Relaxed structures: Pnma CaMnO3(100) on Cmcm CaPtO3(110)

1 cell of CaMnO3(100) on 1 of CaPtO3(110), with [001] along [1-10]; the film is strained by −0.7% and −1.4% in the plane and +0.8% along its normal. The learned potential PET-MAD placed the film on the substrate, for up to three pairs of terminations. DFT then relaxed up to 6 Å on each side of the interface, with the rest of the substrate held and the rest of the film rigid, and the same atoms of each slab alone.

The interface (34 Ca, 18 Mn, 102 O and 16 Pt atoms), relaxed in r2SCAN+rVV10:
170
Lattice="5.169 0 0 0 7.3569 0 0 0 60.48" pbc="T T F"
O 3.294 3.848 6.571
O 3.296 7.208 6.57
Ca 4.43 1.849 6.993
O 1.185 5.524 7.286
Pt 1.821 3.723 7.748
Pt 1.823 7.325 7.746
O 2.482 1.846 8.043
Ca 4.245 5.526 8.015
O 5.115 0.323 8.788
O 5.117 3.361 8.788
O 2.249 3.976 9.669
O 2.246 7.058 9.668
Ca 3.471 1.84 10.03
O 4.982 5.518 10.341
Pt 0.562 3.679 10.704
Pt 0.561 7.355 10.704
O 1.331 1.838 10.98
Ca 2.967 5.518 11.4
O 4.042 0.347 11.82
O 4.042 3.331 11.82
O 1.294 4.026 12.592
O 1.294 7.009 12.592
Ca 2.44 1.839 12.958
O 3.996 5.518 13.454
Pt 4.775 0 13.702
Pt 4.775 3.679 13.702
O 0.385 1.839 13.951
Ca 1.94 5.518 14.447
O 3.087 0.347 14.813
O 3.087 3.331 14.813
O 0.339 4.026 15.585
O 0.339 7.009 15.585
Ca 1.485 1.839 15.951
O 3.041 5.518 16.447
Pt 3.82 0 16.696
Pt 3.82 3.679 16.696
O 4.599 1.839 16.944
Ca 0.986 5.518 17.441
O 2.132 0.347 17.806
O 2.132 3.331 17.806
O 4.553 4.026 18.579
O 4.553 7.009 18.579
Ca 0.53 1.839 18.944
O 2.086 5.518 19.441
Pt 2.865 0 19.689
Pt 2.865 3.679 19.689
O 3.644 1.839 19.938
Ca 0.03 5.518 20.434
O 1.177 0.347 20.8
O 1.177 3.331 20.8
O 3.598 4.026 21.572
O 3.598 7.009 21.572
Ca 4.744 1.839 21.938
O 1.131 5.518 22.434
Pt 1.91 0 22.683
Pt 1.91 3.679 22.683
O 2.689 1.839 22.931
Ca 4.245 5.518 23.427
O 0.222 0.347 23.793
O 0.222 3.331 23.793
O 2.636 4.023 24.561
O 2.636 7.012 24.561
Ca 3.772 1.839 24.943
O 0.176 5.518 25.412
Pt 0.951 0.003 25.672
Pt 0.951 3.675 25.672
O 1.728 1.839 25.947
Ca 3.29 5.518 26.379
O 4.432 0.351 26.775
O 4.432 3.327 26.775
O 1.678 4.019 27.552
O 1.678 7.016 27.552
Ca 2.813 1.839 27.98
O 4.411 5.518 28.356
Pt 5.161 0.008 28.654
Pt 5.162 3.671 28.654
O 0.768 1.839 28.953
Ca 2.417 5.518 29.34
O 3.48 0.301 29.818
O 3.48 3.378 29.818
O 0.722 4.004 30.497
O 0.722 7.033 30.497
Ca 1.78 1.84 31.104
O 3.793 5.518 31.419
Mn 4.317 3.688 31.523
Mn 4.317 7.349 31.523
O 4.703 1.84 31.692
Ca 1.562 5.519 32.057
O 2.723 0.276 32.615
O 2.723 3.404 32.616
O 0.143 3.98 33.133
O 0.143 7.057 33.133
Ca 4.197 1.84 33.952
Mn 1.673 0.026 34.228
Mn 1.673 3.654 34.227
O 1.316 1.84 34.31
O 2.028 5.519 34.252
Ca 4.3 5.519 34.499
O 3.19 0.27 35.328
O 3.189 3.41 35.328
O 0.606 3.927 35.78
O 0.606 7.11 35.78
Ca 1.719 1.84 36.661
O 3.931 5.518 36.829
Mn 4.259 0.001 36.884
O 4.586 1.84 36.938
Mn 4.258 3.679 36.883
Ca 1.628 5.519 37.105
O 2.747 0.237 37.992
O 2.748 3.443 37.994
O 0.164 3.914 38.435
O 0.163 7.123 38.436
Ca 4.213 1.84 39.323
Mn 1.674 0.001 39.546
Mn 1.674 3.679 39.544
O 2.001 5.519 39.49
O 1.346 1.84 39.6
Ca 4.304 5.519 39.767
O 3.186 0.236 40.654
O 3.184 3.444 40.656
O 0.6 3.915 41.096
O 0.6 7.123 41.098
Ca 1.719 1.84 41.984
Mn 4.259 0.001 42.207
Mn 4.258 3.679 42.206
O 3.931 5.518 42.152
O 4.586 1.84 42.261
Ca 1.628 5.519 42.428
O 2.747 0.237 43.315
O 2.748 3.443 43.317
O 0.164 3.914 43.758
O 0.163 7.123 43.759
Ca 4.213 1.84 44.646
O 2.001 5.519 44.813
Mn 1.674 0.001 44.869
O 1.346 1.84 44.923
Mn 1.674 3.679 44.867
Ca 4.304 5.519 45.09
O 3.186 0.236 45.977
O 3.184 3.444 45.979
O 0.6 3.915 46.419
O 0.6 7.123 46.421
Ca 1.719 1.84 47.307
Mn 4.259 0.001 47.53
Mn 4.258 3.679 47.529
O 3.931 5.518 47.475
O 4.586 1.84 47.584
Ca 1.628 5.519 47.751
O 2.756 0.251 48.634
O 2.757 3.43 48.636
O 0.19 3.92 49.086
O 0.19 7.116 49.086
Ca 4.244 1.841 49.909
O 2.025 5.519 50.143
Mn 1.683 0.011 50.219
Mn 1.683 3.67 50.218
O 1.347 1.84 50.299
Ca 4.356 5.518 50.428
O 3.257 0.234 51.198
O 3.256 3.445 51.199
O 0.671 3.925 51.848
O 0.67 7.114 51.85
Mn 4.186 0.061 52.754
Ca 1.798 1.842 52.83
Mn 4.184 3.62 52.755
O 4.732 1.84 52.949
O 4.195 5.516 52.894
Ca 1.809 5.519 53.302
O 2.859 0.115 53.893
O 2.857 3.564 53.894

The strained slab of Pnma CaMnO3(100) alone (18 Ca, 18 Mn and 54 O atoms), relaxed in r2SCAN+rVV10:
90
Lattice="5.169 0 0 0 7.3569 0 0 0 38.4" pbc="T T F"
O 0.604 3.8 7.573
O 0.607 7.235 7.572
Ca 1.597 1.839 8.302
O 3.936 5.519 8.449
O 4.393 1.838 8.557
Mn 4.414 3.735 8.625
Mn 4.416 7.3 8.624
Ca 1.654 5.518 8.724
O 2.664 0.223 9.624
O 2.666 3.456 9.622
O 0.073 3.916 10.191
O 0.072 7.12 10.191
Ca 4.147 1.839 10.965
O 1.982 5.517 11.126
Mn 1.683 0.005 11.193
Mn 1.683 3.674 11.193
O 1.309 1.84 11.26
Ca 4.272 5.519 11.508
O 3.168 0.254 12.317
O 3.168 3.425 12.317
O 0.592 3.936 12.776
O 0.593 7.102 12.775
Ca 1.722 1.841 13.657
O 3.934 5.519 13.825
Mn 4.262 0.002 13.88
O 4.589 1.841 13.933
Mn 4.261 3.68 13.878
Ca 1.631 5.519 14.101
O 2.75 0.237 14.988
O 2.751 3.444 14.99
O 0.167 3.914 15.431
O 0.166 7.124 15.431
Ca 4.216 1.841 16.319
Mn 1.677 0.001 16.542
Mn 1.677 3.68 16.54
O 2.004 5.519 16.485
O 1.349 1.84 16.596
Ca 4.307 5.519 16.762
O 3.189 0.236 17.649
O 3.187 3.445 17.651
O 0.603 3.915 18.092
O 0.603 7.123 18.093
Ca 1.722 1.841 18.98
O 3.934 5.519 19.148
Mn 4.262 0.002 19.203
Mn 4.261 3.68 19.201
O 4.589 1.841 19.256
Ca 1.631 5.519 19.424
O 2.75 0.237 20.311
O 2.751 3.444 20.313
O 0.167 3.914 20.754
O 0.166 7.124 20.754
Ca 4.216 1.841 21.642
O 2.004 5.519 21.808
Mn 1.677 0.001 21.865
O 1.349 1.84 21.919
Mn 1.677 3.68 21.863
Ca 4.307 5.519 22.085
O 3.189 0.236 22.972
O 3.187 3.445 22.974
O 0.603 3.915 23.415
O 0.603 7.123 23.417
Ca 1.722 1.841 24.303
Mn 4.262 0.002 24.526
Mn 4.261 3.68 24.524
O 3.934 5.519 24.471
O 4.589 1.841 24.579
Ca 1.631 5.519 24.747
O 2.76 0.251 25.63
O 2.76 3.431 25.631
O 0.193 3.921 26.081
O 0.193 7.117 26.082
Ca 4.247 1.841 26.905
O 2.028 5.519 27.138
Mn 1.686 0.011 27.214
Mn 1.686 3.671 27.214
O 1.35 1.84 27.294
Ca 4.359 5.518 27.424
O 3.26 0.235 28.193
O 3.259 3.445 28.194
O 0.674 3.925 28.844
O 0.673 7.115 28.846
Mn 4.189 0.061 29.75
Ca 1.801 1.842 29.825
Mn 4.188 3.621 29.751
O 4.735 1.841 29.944
O 4.198 5.516 29.889
Ca 1.812 5.52 30.298
O 2.862 0.115 30.888
O 2.859 3.564 30.889

The interface (34 Ca, 18 Mn, 102 O and 16 Pt atoms), relaxed in r2SCAN+rVV10:
170
Lattice="5.169 0 0 0 7.3569 0 0 0 61.44" pbc="T T F"
O 0.733 0.928 6.847
O 3.147 4.321 7.404
Ca 4.322 2.398 7.516
O 0.853 5.71 8.101
Pt 1.425 0.264 8.466
Pt 1.645 3.95 8.531
O 2.377 2.01 8.64
Ca 4.006 5.598 9.122
O 5.011 3.416 9.595
O 5.018 0.347 9.672
O 2.223 3.99 10.435
O 2.263 7.033 10.366
Ca 3.392 1.832 10.704
O 4.973 5.515 11.232
Pt 0.545 3.674 11.504
Pt 0.584 7.351 11.514
O 1.341 1.837 11.74
Ca 2.92 5.553 12.213
O 4.042 0.347 12.607
O 4.042 3.331 12.607
O 1.294 4.026 13.379
O 1.294 7.009 13.379
Ca 2.44 1.839 13.745
O 3.996 5.518 14.241
Pt 4.775 0 14.49
Pt 4.775 3.679 14.49
O 0.385 1.839 14.738
Ca 1.94 5.518 15.234
O 3.087 0.347 15.6
O 3.087 3.331 15.6
O 0.339 4.026 16.373
O 0.339 7.009 16.373
Ca 1.485 1.839 16.738
O 3.041 5.518 17.235
Pt 3.82 0 17.483
Pt 3.82 3.679 17.483
O 4.599 1.839 17.732
Ca 0.986 5.518 18.228
O 2.132 0.347 18.593
O 2.132 3.331 18.593
O 4.553 4.026 19.366
O 4.553 7.009 19.366
Ca 0.53 1.839 19.732
O 2.086 5.518 20.228
Pt 2.865 0 20.476
Pt 2.865 3.679 20.476
O 3.644 1.839 20.725
Ca 0.03 5.518 21.221
O 1.177 0.347 21.587
O 1.177 3.331 21.587
O 3.598 4.026 22.359
O 3.598 7.009 22.359
Ca 4.744 1.839 22.725
O 1.131 5.518 23.221
Pt 1.91 0 23.47
Pt 1.91 3.679 23.47
O 2.689 1.839 23.718
Ca 4.245 5.518 24.215
O 0.222 0.347 24.58
O 0.222 3.331 24.58
O 2.639 4.017 25.35
O 2.639 7.018 25.35
Ca 3.763 1.839 25.757
O 0.191 5.517 26.187
Pt 0.956 0.008 26.456
Pt 0.955 3.67 26.456
O 1.727 1.839 26.767
Ca 3.332 5.517 27.166
O 4.438 0.333 27.593
O 4.438 3.345 27.593
O 1.712 4.006 28.302
O 1.712 7.028 28.302
Ca 2.808 1.839 28.883
O 4.5 5.517 29.18
Pt 0.072 3.68 29.446
Pt 0.072 7.354 29.446
O 0.755 1.839 29.778
Ca 2.401 5.517 30.014
O 3.546 0.342 30.578
O 3.546 3.335 30.578
O 0.993 4.026 31.209
O 0.993 7.007 31.209
Ca 5.092 1.838 31.947
Mn 2.572 0.027 32.239
Mn 2.572 3.649 32.238
O 2.957 5.517 32.21
O 2.199 1.838 32.382
Ca 0.024 5.517 32.597
O 4.095 0.272 33.349
O 4.095 3.404 33.349
O 1.52 3.944 33.806
O 1.519 7.089 33.806
Ca 2.634 1.838 34.695
Mn 0.004 0.01 34.914
Mn 0.005 3.666 34.914
O 4.828 5.516 34.892
O 0.344 1.838 34.987
Ca 2.539 5.517 35.147
O 3.662 0.255 36.025
O 3.662 3.42 36.025
O 1.076 3.929 36.457
O 1.076 7.104 36.457
Ca 5.128 1.838 37.346
O 2.917 5.516 37.514
O 2.261 1.838 37.622
Mn 2.589 3.677 37.567
Mn 2.589 7.356 37.569
Ca 0.05 5.516 37.79
O 4.1 0.235 38.677
O 4.099 3.441 38.679
O 1.515 3.912 39.12
O 1.515 7.121 39.12
Ca 2.634 1.838 40.008
Mn 0.004 3.677 40.228
O 4.846 5.516 40.174
Mn 0.005 7.356 40.231
O 0.332 1.838 40.285
Ca 2.543 5.516 40.451
O 3.662 0.234 41.338
O 3.663 3.442 41.34
O 1.078 3.913 41.781
O 1.078 7.121 41.782
Ca 5.128 1.838 42.669
O 2.917 5.516 42.837
O 2.261 1.838 42.945
Mn 2.589 3.677 42.89
Mn 2.589 7.356 42.892
Ca 0.05 5.516 43.113
O 4.1 0.235 44
O 4.099 3.441 44.002
O 1.515 3.912 44.443
O 1.515 7.121 44.443
Ca 2.634 1.838 45.331
O 4.846 5.516 45.497
O 0.332 1.838 45.608
Mn 0.004 3.677 45.552
Mn 0.005 7.356 45.554
Ca 2.543 5.516 45.774
O 3.662 0.234 46.661
O 3.663 3.442 46.663
O 1.078 3.913 47.104
O 1.078 7.121 47.105
Ca 5.128 1.838 47.992
Mn 2.589 3.677 48.213
O 2.917 5.516 48.16
Mn 2.589 7.356 48.215
O 2.261 1.838 48.268
Ca 0.05 5.516 48.436
O 4.091 0.249 49.319
O 4.09 3.428 49.32
O 1.488 3.918 49.77
O 1.488 7.114 49.771
Ca 2.603 1.839 50.593
O 4.822 5.517 50.827
Mn 5.164 0.009 50.903
Mn 5.164 3.668 50.903
O 0.331 1.838 50.983
Ca 2.492 5.516 51.113
O 3.59 0.232 51.882
O 3.592 3.443 51.883
O 1.007 3.922 52.533
O 1.008 7.112 52.535
Mn 2.661 0.059 53.438
Mn 2.663 3.618 53.44
Ca 5.05 1.839 53.514
O 2.116 1.838 53.633
O 2.652 5.514 53.578
Ca 5.038 5.517 53.987
O 3.988 0.113 54.577
O 3.991 3.562 54.578
